Relaxed structures from a DFT study of interstitial H in amorphous In-Ga-Zn oxide (In:Ga:Zn = 2:1:2)

They can include metastable forms and reference structures, such as a clean host or a free molecule. Learned potentials proposed many of the starting structures, and made any amorphous part.

A periodic cell (Ga14HIn28O91Zn28, charge -1), relaxed in HSE06:
162
Lattice="12.712 0 0 0 12.712 0 0 0 12.712" pbc="T T T"
Ga 1.912 4.395 0.019
H 9.816 3.668 0.085
O 2.671 2.707 0.169
O 7.945 7.703 0.26
In 8.844 5.881 0.382
O 8.277 2.108 0.461
Zn 12.008 3.921 0.619
O 10.325 0.352 0.725
O 0.379 5.681 0.667
Zn 3.659 6.495 0.807
O 10.103 4.047 0.94
O 5.301 2.05 1.036
In 1.169 8.928 0.958
O 7.358 11.812 0.966
O 9.764 9.944 1.052
Zn 6.228 8.337 1.197
O 5.452 6.537 1.373
Zn 3.815 11.099 1.444
O 2.801 4.901 1.643
O 7.415 4.558 1.715
O 10.269 6.757 1.714
Zn 6.325 0.535 1.805
O 0.203 0.464 1.875
Zn 3.766 3.133 1.924
Ga 10.544 8.55 1.865
O 4.767 9.461 1.996
O 2.244 10.273 2.181
Zn 8.314 10.564 2.2
In 8.741 2.953 2.353
O 0.051 3.473 2.353
O 1.752 7.454 2.501
O 12.217 9.107 2.535
In 11.036 0.084 2.66
Ga 0.99 1.935 2.687
Ga 6.123 5.563 2.739
In 1.074 5.368 2.768
O 4.938 12.114 2.758
O 2.753 1.825 2.93
O 7.091 9.292 2.886
O 7.241 1.663 3.298
O 5.09 4.046 3.338
In 3.427 8.51 3.323
O 9.507 11.598 3.337
Ga 5.724 10.511 3.478
Zn 10.47 6.176 3.58
O 9.961 1.569 3.701
O 9.655 4.331 3.721
O 9.838 8.544 3.73
Ga 0.319 8.022 3.803
Zn 1.35 10.755 3.753
Zn 3.655 0.405 3.919
O 12.361 6.34 3.949
O 4.52 6.842 4.021
O 7.206 6.316 4.113
Ga 5.912 2.611 4.239
Zn 7.997 8.204 4.188
O 12.226 11.6 4.169
O 0.184 1.781 4.434
O 2.02 4.592 4.454
In 8.343 0.217 4.581
Zn 3.789 5.115 4.565
O 4.48 9.794 4.646
In 10.678 10.216 4.625
In 11.017 3.055 4.696
O 1.699 8.953 4.652
O 6.89 11.422 4.681
O 2.212 12.155 4.815
O 4.845 1.413 5.059
Ga 0.585 0.14 5.169
In 8.297 4.95 5.387
O 6.786 3.518 5.549
Zn 1.395 3.344 5.612
O 11.991 8.707 5.617
O 10.046 6.161 5.7
In 5.724 7.106 5.728
O 9.511 11.344 5.936
O 7.252 8.645 6.007
O 9.505 3.401 6.323
O 12.2 3.648 6.262
O 4.481 5.367 6.399
O 7.674 0.662 6.549
Ga 10.923 7.534 6.538
Zn 1.116 8.608 6.478
Zn 5.684 0.617 6.597
In 3.984 10.101 6.567
In 7.446 10.733 6.583
O 12.595 0.008 6.818
O 7.232 5.906 7.016
O 1.744 2.251 7.098
O 4.569 8.163 7.108
Zn 10.617 12.361 7.059
In 5.787 4.004 7.308
O 5.445 11.409 7.276
O 9.694 8.577 7.387
O 2.08 10.092 7.352
Zn 8.623 2.093 7.514
In 10.681 4.678 7.465
Zn 7.972 7.642 7.599
O 1.617 7.268 7.713
In 12.455 2.103 7.804
O 4.855 2.099 7.862
In 3.635 6.527 8.028
O 11.537 6.541 7.993
O 10.43 1.315 8.107
Ga 3.068 1.667 8.204
O 2.963 12.566 8.345
In 1.039 11.662 8.363
O 8.234 10.608 8.511
O 7.33 3.119 8.631
O 11.096 11.221 8.562
Ga 9.925 9.831 8.72
O 2.543 4.916 8.821
In 0.622 5.678 8.777
O 12.066 3.878 8.989
O 5.377 5.129 9.121
Zn 2.198 9.008 9.102
Zn 4.576 11.738 9.14
O 9.513 5.033 9.164
O 0.318 0.731 9.315
Zn 6.114 1.87 9.517
In 7.468 5.146 9.593
O 7.965 7.311 9.571
O 0.638 10.008 9.676
Zn 10.166 6.895 9.762
O 3.447 7.677 9.804
Zn 7.729 11.941 9.823
In 11.029 0.125 9.915
O 6.009 0.023 9.963
O 2.877 2.293 9.958
O 10.521 8.814 10.149
O 3.557 10.38 10.098
In 3.901 4.12 10.223
Zn 10.514 3.926 10.547
O 0.438 6.672 10.572
O 9.133 0.356 10.832
In 1.026 1.987 10.924
Ga 12.105 9.64 11.029
O 5.309 2.738 11.122
Zn 2.241 6.894 11.086
In 7.66 8.561 11.169
Zn 4.151 8.845 11.21
O 7.912 10.594 11.255
Zn 2.537 11.269 11.419
O 11.253 11.253 11.447
O 10.497 5.911 11.534
O 11.812 1.27 11.572
O 7.616 4.84 11.638
O 3.199 5.322 11.749
O 1.914 0.333 11.834
O 0.44 3.756 11.752
Ga 9.805 1.736 12.018
O 5.813 9.139 12.002
Ga 12.11 6.589 12.097
In 3.962 1.292 12.159
O 0.956 10.549 12.346
Zn 6.148 11.087 12.287
O 12.143 8.393 12.484
In 9.333 11.504 12.462
O 4.364 11.95 12.48
O 2.819 8.039 12.591
In 6.654 3.336 12.693
In 12.697 12.384 12.67

A periodic cell (Ga14HIn28O91Zn28, charge -1), relaxed in r2SCAN:
162
Lattice="12.712 0 0 0 12.712 0 0 0 12.712" pbc="T T T"
O 2.57 2.704 0.02
In 6.441 3.465 0.036
In 8.954 5.622 0.314
O 7.969 7.455 0.258
O 7.825 1.97 0.493
H 11.149 0.97 0.551
O 9.946 3.614 0.649
O 10.204 0.706 0.689
Zn 11.871 3.565 0.69
O 0.379 5.596 0.699
In 0.409 11.949 0.675
Zn 3.605 6.408 0.822
O 12.7 1.633 0.867
O 9.706 9.843 0.916
In 1.226 8.848 0.954
O 7.442 11.783 0.978
O 5.138 2.054 1.057
Zn 6.219 8.259 1.16
O 5.4 6.489 1.363
Zn 3.803 11.142 1.39
Ga 10.708 8.47 1.545
O 10.423 6.642 1.558
Zn 6.395 0.592 1.69
O 7.375 4.542 1.71
O 2.722 4.808 1.654
Zn 3.672 3.091 1.923
O 1.96 10.73 1.899
O 4.614 9.455 1.982
Zn 8.362 10.455 2.182
In 8.745 2.919 2.304
Ga 0.833 2.031 2.509
O 1.822 7.454 2.499
O 12.261 9.069 2.487
O 12.518 3.606 2.701
O 4.947 12.138 2.693
In 11.288 12.634 2.716
O 2.579 1.761 2.825
In 1.038 5.369 2.815
Ga 6.112 5.571 2.767
O 7.025 9.235 2.792
O 7.231 1.646 3.268
O 5.071 4.013 3.316
O 9.599 11.517 3.257
In 3.538 8.352 3.397
Ga 5.716 10.531 3.417
Zn 10.459 6.262 3.512
O 9.967 1.513 3.576
O 9.651 4.389 3.632
O 9.86 8.411 3.64
Zn 3.63 0.434 3.841
Ga 0.311 8.052 3.838
Zn 1.487 10.71 3.752
O 12.357 6.376 3.98
O 4.646 6.73 4.021
O 12.668 1.338 4.063
O 7.254 6.31 4.103
Zn 8.007 8.2 4.125
Ga 5.923 2.59 4.213
O 12.348 11.364 4.337
In 11.137 3.064 4.448
In 8.418 0.2 4.489
O 2.044 4.657 4.536
Zn 3.857 5.023 4.589
O 1.785 8.942 4.62
O 4.534 9.763 4.629
In 10.651 10.115 4.585
O 6.957 11.381 4.577
O 2.308 12.117 4.857
O 4.787 1.437 5.023
Ga 0.632 0.036 5.203
In 8.34 4.916 5.344
O 6.776 3.511 5.535
O 12.046 8.675 5.592
O 10.084 6.159 5.741
In 5.813 7.089 5.771
Zn 1.512 3.592 5.889
O 9.552 11.363 5.894
O 7.327 8.656 5.982
O 12.251 3.511 6.145
O 9.544 3.373 6.216
O 4.512 5.354 6.409
O 7.646 0.628 6.475
Zn 1.131 8.665 6.484
In 3.937 10.133 6.529
In 7.453 10.79 6.545
Zn 5.652 0.647 6.561
Ga 10.954 7.552 6.557
O 12.638 0.074 6.88
O 7.289 5.908 7.029
O 4.582 8.181 7.075
Zn 10.617 12.38 7.059
O 1.769 2.263 7.164
O 5.406 11.452 7.235
In 5.781 3.96 7.317
In 10.739 4.672 7.343
Zn 8.629 2.091 7.394
O 9.763 8.657 7.397
O 2.045 10.145 7.359
Zn 8.058 7.661 7.588
O 1.684 7.324 7.712
O 4.821 2.058 7.892
In 12.472 2.093 7.868
O 11.566 6.596 8.024
O 10.407 1.349 8.056
In 3.718 6.527 8.054
Ga 3.042 1.629 8.315
O 8.22 10.65 8.49
In 0.884 11.672 8.495
O 2.84 12.538 8.489
O 7.346 3.069 8.58
O 11.054 11.357 8.665
O 12.198 3.983 8.83
O 2.564 4.894 8.765
In 0.676 5.781 8.784
Ga 9.925 9.909 8.76
O 9.606 4.991 9.091
O 5.389 5.108 9.134
Zn 2.199 9.01 9.09
Zn 4.542 11.72 9.106
Zn 6.156 1.851 9.519
In 7.555 5.106 9.526
O 0.167 0.814 9.604
O 8.071 7.288 9.56
O 0.532 9.915 9.589
Zn 10.207 6.909 9.696
O 3.468 7.664 9.823
Zn 7.651 11.91 9.842
O 5.936 0.018 9.956
In 10.807 0.355 10.009
O 2.828 2.198 10.081
O 3.595 10.302 10.065
In 3.849 4.08 10.221
O 10.469 8.894 10.234
Zn 10.976 4.112 10.435
O 0.43 6.696 10.642
O 8.894 0.37 10.934
O 10.687 2.301 10.993
O 5.29 2.738 11.099
Zn 2.238 6.935 11.104
Ga 12.076 9.766 11.079
In 7.852 8.506 11.249
Zn 4.258 8.795 11.201
In 1.017 1.855 11.312
O 7.95 10.556 11.251
O 10.554 5.844 11.443
Zn 2.577 11.198 11.35
O 7.688 4.636 11.555
O 11.33 11.48 11.551
O 0.266 3.747 11.671
O 3.128 5.307 11.748
O 5.898 9.075 12.045
O 1.919 0.123 12.069
In 3.979 1.256 12.101
Ga 9.34 1.972 12.179
Ga 12.082 6.538 12.179
O 0.978 10.288 12.152
Zn 6.223 11.038 12.293
O 4.451 11.909 12.418
In 9.373 11.555 12.461
O 2.884 8.009 12.612
O 11.996 8.359 12.6
Ga 1.774 4.407 12.681

A periodic cell (Ga14HIn28O91Zn28, charge -1), relaxed in HSE06:
162
Lattice="12.712 0 0 0 12.712 0 0 0 12.712" pbc="T T T"
O 2.595 2.657 0
In 6.469 3.445 0.024
O 7.935 7.436 0.232
In 8.952 5.623 0.302
H 11.194 0.955 0.533
O 7.852 1.968 0.491
O 9.947 3.614 0.647
O 10.254 0.687 0.669
Zn 11.877 3.574 0.675
O 0.349 5.529 0.688
In 0.526 11.993 0.825
O 0.013 1.67 0.868
Zn 3.569 6.401 0.85
O 9.745 9.85 0.925
In 1.215 8.826 0.98
O 7.504 11.784 0.986
O 5.162 2.096 1.065
Zn 6.199 8.261 1.195
O 5.355 6.509 1.431
Zn 3.846 11.146 1.365
Ga 10.749 8.444 1.451
O 2.691 4.771 1.644
O 10.349 6.654 1.585
Zn 6.377 0.573 1.682
O 7.369 4.542 1.692
Zn 3.68 3.08 1.934
O 2.005 10.714 1.913
O 4.61 9.453 2.01
Zn 8.391 10.437 2.187
In 8.739 2.925 2.295
Ga 0.819 2.055 2.52
O 1.845 7.428 2.484
O 12.258 9.03 2.467
O 12.505 3.616 2.733
O 4.96 12.136 2.723
In 11.264 12.644 2.706
O 2.562 1.769 2.832
In 1.031 5.361 2.814
Ga 6.126 5.551 2.769
O 7.026 9.253 2.81
O 7.23 1.656 3.268
O 5.075 4.026 3.344
O 9.604 11.529 3.268
In 3.539 8.352 3.408
Ga 5.71 10.534 3.445
Zn 10.432 6.281 3.523
O 9.95 1.517 3.568
O 9.621 4.38 3.639
Zn 3.632 0.444 3.848
Ga 0.284 8.045 3.842
O 9.844 8.411 3.752
Zn 1.509 10.699 3.771
O 12.631 1.337 4.037
O 12.348 6.37 3.959
O 7.236 6.305 4.113
O 4.62 6.761 4.09
Ga 5.93 2.594 4.222
Zn 7.982 8.21 4.159
O 12.343 11.344 4.327
In 11.108 3.069 4.436
In 8.402 0.201 4.476
O 2.043 4.664 4.53
Zn 3.854 5.042 4.618
O 1.774 8.915 4.596
O 4.492 9.794 4.638
In 10.645 10.123 4.589
O 6.962 11.376 4.601
O 2.281 12.144 4.836
O 4.799 1.438 5.025
Ga 0.604 0.042 5.153
In 8.326 4.915 5.35
O 6.767 3.52 5.55
O 12.063 8.664 5.592
O 10.076 6.14 5.738
In 5.806 7.077 5.801
Zn 1.469 3.587 5.859
O 9.555 11.364 5.888
O 7.29 8.67 6.016
O 12.223 3.489 6.128
O 9.534 3.387 6.225
O 4.504 5.352 6.45
O 7.656 0.636 6.457
Ga 10.95 7.541 6.524
Zn 1.158 8.642 6.464
Zn 5.659 0.636 6.562
In 3.979 10.115 6.558
In 7.473 10.799 6.555
O 12.637 0.125 6.833
O 7.28 5.919 7.026
Zn 10.62 12.391 7.041
O 4.582 8.173 7.101
O 1.758 2.311 7.188
In 5.778 3.959 7.328
In 10.735 4.682 7.327
O 2.055 10.145 7.339
O 5.421 11.438 7.253
Zn 8.624 2.098 7.389
O 9.769 8.628 7.391
Zn 8.051 7.667 7.596
O 1.7 7.349 7.75
O 4.819 2.067 7.884
In 12.465 2.109 7.869
O 11.594 6.581 7.974
O 10.405 1.337 8.061
In 3.735 6.528 8.093
Ga 3.039 1.642 8.3
In 0.871 11.711 8.391
O 8.304 10.684 8.472
O 2.83 12.55 8.454
O 7.345 3.082 8.58
O 11.167 11.324 8.583
Ga 9.992 9.91 8.713
O 12.185 3.997 8.803
O 2.57 4.935 8.822
In 0.678 5.781 8.772
O 9.598 5.022 9.067
Zn 2.256 9.026 9.051
Zn 4.519 11.745 9.144
O 5.396 5.093 9.15
Zn 6.149 1.858 9.517
In 7.558 5.1 9.53
O 0.165 0.823 9.584
O 8.062 7.296 9.573
Zn 10.214 6.914 9.69
O 3.506 7.697 9.837
O 0.729 10.123 9.763
Zn 7.67 11.895 9.84
O 5.966 0.017 9.91
In 10.81 0.343 9.988
O 2.846 2.193 10.068
O 10.608 8.879 10.139
O 3.577 10.356 10.13
In 3.858 4.064 10.234
Zn 10.95 4.097 10.404
O 0.471 6.681 10.626
O 8.9 0.361 10.93
O 10.671 2.294 10.97
O 5.298 2.731 11.105
Zn 2.293 6.892 11.077
Ga 12.038 9.795 11.09
Zn 2.146 11.112 11.102
In 7.727 8.476 11.244
O 7.945 10.512 11.236
In 1.051 1.82 11.302
Zn 4.192 8.872 11.269
O 10.566 5.825 11.429
O 11.213 11.459 11.43
O 0.308 3.708 11.641
O 7.683 4.645 11.551
O 3.145 5.277 11.769
O 1.914 0.061 12.045
In 4.012 1.242 12.113
Ga 12.119 6.488 12.134
O 5.863 9.093 12.083
Ga 9.364 1.945 12.183
O 0.788 10.299 12.293
Zn 6.268 11.054 12.303
In 9.359 11.539 12.445
O 4.609 12.024 12.527
O 2.84 8.006 12.608
O 11.983 8.283 12.593
Ga 1.784 4.358 12.673
